Relaxed surfaces of NbIr4Zn3 (C2/m)

Miller indices refer to the conventional cell with roughly a = 9.5 Å, b = 5.5 Å, c = 17.7 Å, beta = 90.2°. A slab's termination, or an adsorbate's site, needn't be the most stable one. Unless it was free, the lattice is the bulk crystal's, which may come from another functional.

A (001) slab (16 Ir, 4 Nb and 12 Zn atoms), relaxed in r2SCAN:
32
Lattice="5.4655 0 0 2.639 4.7862 0 0 0 30.3668" pbc="T T F"
Zn 4.292 0.952 7.431
Zn 2.906 3.299 7.431
Zn 1.663 0.982 7.49
Zn 5.71 3.372 7.465
Ir 5.66 1.742 9.527
Ir 4.258 4.116 9.527
Zn 2.955 1.745 9.713
Zn 6.979 4.122 9.672
Nb 0.428 0.253 11.802
Ir 4.454 2.63 11.805
Ir 3.109 0.218 11.851
Ir 1.693 2.617 11.851
Nb 5.787 3.418 14.006
Ir 1.742 1.029 14.065
Ir 4.479 1.028 14.062
Ir 3.063 3.426 14.062
Ir 5.846 1.835 16.304
Ir 4.43 4.233 16.304
Ir 7.167 4.232 16.302
Nb 3.122 1.844 16.361
Ir 3.16 0.256 18.516
Ir 1.751 2.644 18.516
Nb 0.376 0.222 18.565
Ir 4.455 2.631 18.562
Zn 1.929 1.139 20.695
Zn 5.953 3.516 20.654
Ir 4.65 1.145 20.84
Ir 3.248 3.52 20.84
Zn 3.199 1.889 22.902
Zn 6.002 1.963 22.936
Zn 4.617 4.309 22.936
Zn 7.246 4.279 22.877

A (001) slab with H added as an adsorbate (1 H, 48 Ir, 12 Nb and 36 Zn atoms), relaxed in r2SCAN with the first 48 atoms held:
97
Lattice="8.1044 4.7862 0 -0.1876 9.5724 0 0 0 30.3668" pbc="T T F"
Zn 1.663 0.982 6.24
Zn 2.906 3.299 6.181
Zn 0.244 3.372 6.215
Zn 5.71 3.372 6.215
Zn 1.465 5.738 6.181
Zn 6.931 5.738 6.181
Zn 4.302 5.768 6.24
Zn 0.08 8.085 6.181
Zn 5.545 8.085 6.181
Zn 2.883 8.158 6.215
Zn 4.104 10.525 6.181
Zn 6.941 10.554 6.24
Ir 0.195 1.742 8.277
Ir 4.258 4.116 8.277
Ir 2.834 6.528 8.277
Ir 1.432 8.902 8.277
Ir 6.897 8.902 8.277
Ir 5.473 11.314 8.277
Zn 1.514 4.122 8.422
Zn 6.979 4.122 8.422
Zn 4.153 8.908 8.422
Zn 2.955 1.745 8.463
Zn 0.129 6.531 8.463
Zn 5.594 6.531 8.463
Nb 0.428 0.253 10.552
Ir 1.693 2.617 10.601
Ir 4.454 2.63 10.555
Ir 0.283 5.005 10.601
Nb 3.067 5.039 10.552
Ir 5.748 5.005 10.601
Ir 1.627 7.416 10.555
Ir 4.332 7.403 10.601
Ir 7.093 7.416 10.555
Ir 2.922 9.791 10.601
Nb 5.706 9.825 10.552
Ir 6.97 12.19 10.601
Ir 1.742 1.029 12.815
Nb 0.321 3.418 12.756
Ir 3.063 3.426 12.812
Nb 5.787 3.418 12.756
Ir 1.652 5.814 12.812
Ir 4.381 5.815 12.815
Ir 7.118 5.814 12.812
Ir 0.236 8.212 12.812
Nb 2.96 8.204 12.756
Ir 5.702 8.212 12.812
Ir 4.291 10.6 12.812
Ir 7.02 10.601 12.815
Ir 0.384 1.837 15.052
Nb 3.125 1.845 15.109
Ir 1.705 4.235 15.057
Ir 4.432 4.236 15.059
Ir 7.166 4.236 15.053
Nb 0.298 6.631 15.109
Ir 3.023 6.622 15.059
Nb 5.766 6.633 15.116
Ir 1.605 9.021 15.051
Ir 4.343 9.016 15.053
Ir 7.072 9.022 15.052
Ir 5.661 11.408 15.051
Ir 1.757 2.647 17.265
Ir 0.34 5.046 17.265
Nb 3.02 5.011 17.329
Ir 5.798 5.047 17.278
Ir 1.628 7.422 17.313
Ir 4.393 7.427 17.278
Ir 7.101 7.421 17.311
Nb 0.195 9.793 17.3
Ir 2.975 9.831 17.258
Nb 5.656 9.801 17.3
Ir 4.272 12.2 17.313
Ir 7.031 12.217 17.258
Zn 0.543 3.548 19.421
Zn 5.93 3.505 19.393
Zn 3.105 8.287 19.393
Zn 1.752 10.711 19.438
Zn 7.212 10.721 19.439
Zn 4.578 5.931 19.495
Ir 3.264 3.532 19.598
Ir 1.842 5.939 19.599
Ir 7.354 5.97 19.574
Ir 0.364 8.301 19.583
Ir 5.952 8.343 19.575
Ir 4.431 10.67 19.583
Zn 7.189 4.312 21.602
Zn 0.342 6.7 21.633
Zn 5.914 6.72 21.611
Zn 4.419 8.999 21.601
Zn 3.017 11.423 21.633
Zn 0.595 1.998 21.683
Zn 1.87 4.332 21.733
Zn 1.779 9.06 21.668
Zn 7.314 9.129 21.682
Zn 5.778 11.543 21.668
Zn 4.569 4.318 21.78
Zn 3.161 6.702 21.779
H 3.206 5.119 22.795

A (001) slab with H added as an adsorbate (1 H, 48 Ir, 12 Nb and 36 Zn atoms), relaxed in r2SCAN with the first 48 atoms held:
97
Lattice="8.1044 4.7862 0 -0.1876 9.5724 0 0 0 30.3668" pbc="T T F"
Zn 1.663 0.982 6.24
Zn 2.906 3.299 6.181
Zn 0.244 3.372 6.215
Zn 5.71 3.372 6.215
Zn 1.465 5.738 6.181
Zn 6.931 5.738 6.181
Zn 4.302 5.768 6.24
Zn 0.08 8.085 6.181
Zn 5.545 8.085 6.181
Zn 2.883 8.158 6.215
Zn 4.104 10.525 6.181
Zn 6.941 10.554 6.24
Ir 0.195 1.742 8.277
Ir 4.258 4.116 8.277
Ir 2.834 6.528 8.277
Ir 1.432 8.902 8.277
Ir 6.897 8.902 8.277
Ir 5.473 11.314 8.277
Zn 1.514 4.122 8.422
Zn 6.979 4.122 8.422
Zn 4.153 8.908 8.422
Zn 2.955 1.745 8.463
Zn 0.129 6.531 8.463
Zn 5.594 6.531 8.463
Nb 0.428 0.253 10.552
Ir 1.693 2.617 10.601
Ir 4.454 2.63 10.555
Ir 0.283 5.005 10.601
Nb 3.067 5.039 10.552
Ir 5.748 5.005 10.601
Ir 1.627 7.416 10.555
Ir 4.332 7.403 10.601
Ir 7.093 7.416 10.555
Ir 2.922 9.791 10.601
Nb 5.706 9.825 10.552
Ir 6.97 12.19 10.601
Ir 1.742 1.029 12.815
Nb 0.321 3.418 12.756
Ir 3.063 3.426 12.812
Nb 5.787 3.418 12.756
Ir 1.652 5.814 12.812
Ir 4.381 5.815 12.815
Ir 7.118 5.814 12.812
Ir 0.236 8.212 12.812
Nb 2.96 8.204 12.756
Ir 5.702 8.212 12.812
Ir 4.291 10.6 12.812
Ir 7.02 10.601 12.815
Ir 0.384 1.836 15.058
Nb 3.123 1.844 15.111
Ir 1.702 4.232 15.055
Ir 4.43 4.236 15.054
Ir 7.17 4.234 15.054
Nb 0.299 6.632 15.11
Ir 3.021 6.623 15.053
Nb 5.764 6.632 15.11
Ir 1.605 9.022 15.058
Ir 4.34 9.019 15.055
Ir 7.071 9.02 15.053
Ir 5.661 11.407 15.054
Nb 0.377 0.223 17.315
Ir 1.755 2.647 17.277
Ir 4.46 2.634 17.309
Ir 0.336 5.044 17.269
Nb 3.022 5.008 17.305
Ir 5.8 5.044 17.261
Ir 1.63 7.421 17.314
Ir 4.392 7.431 17.269
Ir 7.098 7.416 17.314
Ir 2.978 9.831 17.277
Nb 5.657 9.8 17.305
Ir 7.03 12.216 17.261
Zn 1.915 1.131 19.449
Zn 0.497 3.525 19.415
Zn 5.957 3.518 19.408
Zn 4.571 5.933 19.442
Zn 3.139 8.306 19.415
Zn 7.215 10.71 19.442
Ir 3.263 3.52 19.594
Ir 1.842 5.944 19.572
Ir 7.263 5.927 19.597
Ir 0.406 8.285 19.597
Ir 5.907 8.315 19.572
Ir 4.47 10.731 19.594
Zn 3.17 1.872 21.624
Zn 1.796 4.278 21.632
Zn 7.352 4.342 21.622
Zn 4.425 9.079 21.632
Zn 0.502 1.989 21.696
Zn 4.518 4.425 21.678
Zn 0.441 6.623 21.654
Zn 3.187 6.735 21.719
Zn 5.825 6.761 21.654
Zn 1.797 9.052 21.696
Zn 7.249 9.111 21.719
Zn 5.869 11.393 21.678
H 5.976 3.529 22.463

A (001) slab with H added as an adsorbate (1 H, 48 Ir, 12 Nb and 36 Zn atoms), relaxed in r2SCAN with the first 48 atoms held:
97
Lattice="8.1044 4.7862 0 -0.1876 9.5724 0 0 0 30.3668" pbc="T T F"
Zn 1.663 0.982 6.24
Zn 2.906 3.299 6.181
Zn 0.244 3.372 6.215
Zn 5.71 3.372 6.215
Zn 1.465 5.738 6.181
Zn 6.931 5.738 6.181
Zn 4.302 5.768 6.24
Zn 0.08 8.085 6.181
Zn 5.545 8.085 6.181
Zn 2.883 8.158 6.215
Zn 4.104 10.525 6.181
Zn 6.941 10.554 6.24
Ir 0.195 1.742 8.277
Ir 4.258 4.116 8.277
Ir 2.834 6.528 8.277
Ir 1.432 8.902 8.277
Ir 6.897 8.902 8.277
Ir 5.473 11.314 8.277
Zn 1.514 4.122 8.422
Zn 6.979 4.122 8.422
Zn 4.153 8.908 8.422
Zn 2.955 1.745 8.463
Zn 0.129 6.531 8.463
Zn 5.594 6.531 8.463
Nb 0.428 0.253 10.552
Ir 1.693 2.617 10.601
Ir 4.454 2.63 10.555
Ir 0.283 5.005 10.601
Nb 3.067 5.039 10.552
Ir 5.748 5.005 10.601
Ir 1.627 7.416 10.555
Ir 4.332 7.403 10.601
Ir 7.093 7.416 10.555
Ir 2.922 9.791 10.601
Nb 5.706 9.825 10.552
Ir 6.97 12.19 10.601
Ir 1.742 1.029 12.815
Nb 0.321 3.418 12.756
Ir 3.063 3.426 12.812
Nb 5.787 3.418 12.756
Ir 1.652 5.814 12.812
Ir 4.381 5.815 12.815
Ir 7.118 5.814 12.812
Ir 0.236 8.212 12.812
Nb 2.96 8.204 12.756
Ir 5.702 8.212 12.812
Ir 4.291 10.6 12.812
Ir 7.02 10.601 12.815
Ir 0.384 1.833 15.056
Nb 3.124 1.844 15.106
Ir 1.702 4.235 15.054
Ir 4.433 4.234 15.055
Ir 7.17 4.234 15.061
Nb 0.298 6.633 15.116
Ir 3.018 6.624 15.056
Nb 5.764 6.632 15.108
Ir 1.603 9.02 15.057
Ir 4.341 9.02 15.053
Ir 7.07 9.023 15.054
Ir 5.663 11.409 15.056
Ir 1.75 2.646 17.264
Ir 0.336 5.046 17.271
Nb 3.023 5.014 17.307
Ir 5.802 5.044 17.27
Ir 1.626 7.428 17.33
Ir 4.391 7.429 17.265
Ir 7.1 7.419 17.299
Nb 0.193 9.796 17.318
Ir 2.972 9.831 17.263
Nb 5.653 9.799 17.301
Ir 4.267 12.2 17.304
Ir 7.035 12.223 17.286
Zn 1.931 1.146 19.448
Zn 0.508 3.535 19.416
Zn 3.134 8.295 19.406
Zn 7.188 10.69 19.439
Zn 5.734 13.068 19.392
Zn 4.591 5.93 19.452
Ir 3.257 3.531 19.561
Ir 1.864 5.931 19.586
Ir 7.326 5.966 19.579
Ir 5.906 8.312 19.556
Ir 4.422 10.691 19.595
Ir 0.374 8.26 19.686
H 0.456 8.389 21.38
Zn 6.985 4.372 21.589
Zn 0.347 6.404 21.638
Zn 0.574 1.929 21.685
Zn 3.229 1.983 21.675
Zn 1.812 4.256 21.657
Zn 4.484 4.355 21.739
Zn 5.834 6.702 21.662
Zn 3.186 6.761 21.697
Zn 4.547 9.049 21.651
Zn 7.236 8.983 21.734
Zn 2.065 9.227 21.694
Zn 5.79 11.519 21.682
